Relaxed structures from a DFT study of SiF4 adsorbed on TiN(111), with a full layer of NH in the places of the next N

They can include metastable forms and reference structures, such as a clean host or a free molecule. Learned potentials proposed many of the starting structures, and made any amorphous part.

A slab (F4H12N48O12SiTi48), relaxed in rev-vdW-DF2 with the first 48 atoms held:
125
Lattice="10.362 0 0 -5.181 8.9737 0 0 0 27.0378" pbc="T T F"
O 1.727 0 5.007
O 6.908 0 5.007
O -0.863 1.496 5.007
O 4.317 1.496 5.007
O 1.727 2.991 5.007
O 6.908 2.991 5.007
O -0.863 4.487 5.007
O 4.317 4.487 5.007
O -3.454 5.982 5.007
O 1.727 5.982 5.007
O -0.863 7.479 5.007
O 4.317 7.479 5.007
Ti 3.454 0 5.958
Ti 8.635 0 5.958
Ti 0.863 1.496 5.958
Ti 6.045 1.496 5.958
Ti -1.727 2.991 5.958
Ti 3.454 2.991 5.958
Ti 0.863 4.487 5.958
Ti 6.045 4.487 5.958
Ti -1.727 5.982 5.958
Ti 3.454 5.982 5.958
Ti -4.317 7.479 5.958
Ti 0.863 7.479 5.958
N 0 0 7.18
N 5.181 0 7.18
N 2.591 1.496 7.18
N 7.772 1.496 7.18
N 0 2.991 7.18
N 5.181 2.991 7.18
N -2.591 4.487 7.18
N 2.591 4.487 7.18
N 0 5.982 7.18
N 5.181 5.982 7.18
N -2.591 7.479 7.18
N 2.591 7.479 7.18
Ti 1.727 0 8.401
Ti 6.908 0 8.401
Ti -0.863 1.496 8.401
Ti 4.317 1.496 8.401
Ti 1.727 2.991 8.401
Ti 6.908 2.991 8.401
Ti -0.863 4.487 8.401
Ti 4.317 4.487 8.401
Ti -3.454 5.982 8.401
Ti 1.727 5.982 8.401
Ti -0.863 7.479 8.401
Ti 4.317 7.479 8.401
N 3.454 0 9.624
N 8.635 0.001 9.624
N 0.864 1.496 9.624
N 6.045 1.496 9.623
N -1.727 2.992 9.623
N 3.454 2.992 9.623
N 0.864 4.487 9.623
N 6.045 4.488 9.624
N -1.727 5.983 9.624
N 3.454 5.983 9.624
N -4.317 7.479 9.624
N 0.864 7.479 9.623
Ti 5.183 0.001 10.85
Ti 7.772 1.498 10.85
Ti -0.001 2.994 10.85
Ti 5.18 2.992 10.85
Ti 2.591 4.487 10.85
Ti 0.002 5.985 10.85
Ti 0.001 0 10.852
Ti 2.591 1.498 10.851
Ti -2.589 4.488 10.851
Ti 5.182 5.985 10.852
Ti -2.591 7.48 10.852
Ti 2.59 7.48 10.851
N 6.907 0.001 12.067
N -0.864 1.497 12.066
N 4.318 1.497 12.067
N 1.728 2.993 12.067
N 6.909 2.991 12.067
N -0.863 4.487 12.067
N 4.317 4.487 12.066
N -3.455 5.985 12.07
N 1.726 5.984 12.067
N -0.862 7.479 12.066
N 4.32 7.479 12.07
N -3.455 8.972 12.07
Ti 3.456 0.006 13.295
Ti 8.633 0.002 13.295
Ti 0.867 1.501 13.295
Ti 6.046 1.499 13.298
Ti -1.724 2.993 13.304
Ti 3.457 2.996 13.304
Ti 0.865 4.49 13.298
Ti 6.048 4.488 13.295
Ti -1.725 5.982 13.295
Ti 3.453 5.987 13.295
Ti -4.316 7.481 13.32
Ti 0.863 7.481 13.304
N -0.001 0.003 14.381
N 5.179 0.001 14.382
N 2.592 1.498 14.38
N 7.773 1.495 14.382
N 0.001 2.99 14.382
N 5.182 2.994 14.382
N -2.59 4.486 14.38
N 2.592 4.489 14.382
N -0.002 5.983 14.382
N 5.18 5.981 14.382
N -2.588 7.479 14.382
N 2.589 7.479 14.38
H 5.177 -0.001 15.406
H 10.318 0.058 15.402
H 2.579 1.476 15.404
H 7.762 1.486 15.406
H 0.001 2.988 15.406
H 5.183 2.982 15.406
H 2.581 4.484 15.406
H 7.76 4.493 15.404
H 5.14 5.912 15.401
H -0.004 5.97 15.406
H -2.519 7.47 15.402
H 2.601 7.472 15.404
F 6.781 6.193 17.542
F 4.552 7.487 17.542
F -3.575 8.77 17.544
Si 6.04 7.483 18.058
F 6.04 7.482 19.633

A slab (F4H12N48O12SiTi48), relaxed in vdW-DF2 with the first 48 atoms held:
125
Lattice="10.6041 0 0 -5.3021 9.1834 0 0 0 27.6696" pbc="T T F"
O 1.768 0 5.124
O 7.069 0 5.124
O -0.883 1.531 5.124
O 4.418 1.531 5.124
O 1.768 3.061 5.124
O 7.069 3.061 5.124
O -0.883 4.592 5.124
O 4.418 4.592 5.124
O -3.535 6.122 5.124
O 1.768 6.122 5.124
O -0.883 7.653 5.124
O 4.418 7.653 5.124
Ti 3.534 0 6.098
Ti 8.837 0 6.098
Ti 0.883 1.531 6.098
Ti 6.186 1.531 6.098
Ti -1.768 3.061 6.098
Ti 3.534 3.061 6.098
Ti 0.883 4.592 6.098
Ti 6.186 4.592 6.098
Ti -1.768 6.122 6.098
Ti 3.534 6.122 6.098
Ti -4.418 7.653 6.098
Ti 0.883 7.653 6.098
N 0 0 7.348
N 5.302 0 7.348
N 2.651 1.531 7.348
N 7.953 1.531 7.348
N 0 3.061 7.348
N 5.302 3.061 7.348
N -2.651 4.592 7.348
N 2.651 4.592 7.348
N 0 6.122 7.348
N 5.302 6.122 7.348
N -2.651 7.653 7.348
N 2.651 7.653 7.348
Ti 1.768 0 8.597
Ti 7.069 0 8.597
Ti -0.883 1.531 8.597
Ti 4.418 1.531 8.597
Ti 1.768 3.061 8.597
Ti 7.069 3.061 8.597
Ti -0.883 4.592 8.597
Ti 4.418 4.592 8.597
Ti -3.535 6.122 8.597
Ti 1.768 6.122 8.597
Ti -0.883 7.653 8.597
Ti 4.418 7.653 8.597
N 3.535 0 9.848
N 8.837 0.001 9.848
N 0.884 1.531 9.848
N 6.186 1.531 9.847
N -1.767 3.062 9.847
N 3.535 3.062 9.847
N 0.884 4.592 9.847
N 6.186 4.592 9.848
N -1.767 6.123 9.848
N 3.535 6.123 9.848
N -4.418 7.653 9.848
N 0.884 7.653 9.847
Ti 0.002 -0.001 11.104
Ti 5.305 0 11.102
Ti 2.652 1.533 11.104
Ti 7.954 1.534 11.102
Ti -0.002 3.064 11.102
Ti 5.301 3.062 11.102
Ti -2.65 4.592 11.103
Ti 2.652 4.59 11.102
Ti 0.003 6.125 11.102
Ti 5.304 6.126 11.104
Ti -2.652 7.654 11.104
Ti 2.65 7.654 11.103
N 7.069 0 12.346
N -0.884 1.532 12.344
N 4.419 1.532 12.346
N 1.768 3.062 12.346
N 7.07 3.061 12.346
N -0.883 4.591 12.346
N 4.418 4.591 12.345
N -3.535 6.124 12.348
N 1.767 6.123 12.346
N -0.882 7.653 12.345
N 4.42 7.653 12.348
N -3.535 9.182 12.348
Ti 3.536 0.006 13.609
Ti 8.835 0.002 13.608
Ti 0.888 1.536 13.608
Ti 6.187 1.534 13.613
Ti -1.764 3.062 13.622
Ti 3.538 3.066 13.622
Ti 0.886 4.595 13.613
Ti 6.19 4.593 13.608
Ti -1.765 6.122 13.608
Ti 3.534 6.127 13.609
Ti -4.417 7.656 13.635
Ti 0.883 7.656 13.622
N -0.001 0.003 14.694
N 5.301 0 14.695
N 2.652 1.532 14.694
N 7.954 1.53 14.695
N 0.001 3.06 14.695
N 5.303 3.063 14.695
N -2.65 4.591 14.693
N 2.652 4.593 14.695
N -0.001 6.123 14.695
N 5.301 6.12 14.694
N -2.648 7.653 14.694
N 2.65 7.653 14.693
H 5.297 0.002 15.715
H 10.566 0.057 15.709
H 2.639 1.511 15.713
H 7.947 1.52 15.715
H 0.005 3.058 15.715
H 5.307 3.056 15.715
H 2.644 4.594 15.715
H 7.942 4.603 15.713
H -0.005 6.111 15.715
H 5.267 6.058 15.71
H -2.584 7.647 15.71
H 2.667 7.649 15.713
F 6.926 6.368 17.821
F 4.679 7.666 17.812
F -3.677 8.962 17.816
Si 6.176 7.666 18.337
F 6.171 7.67 19.922
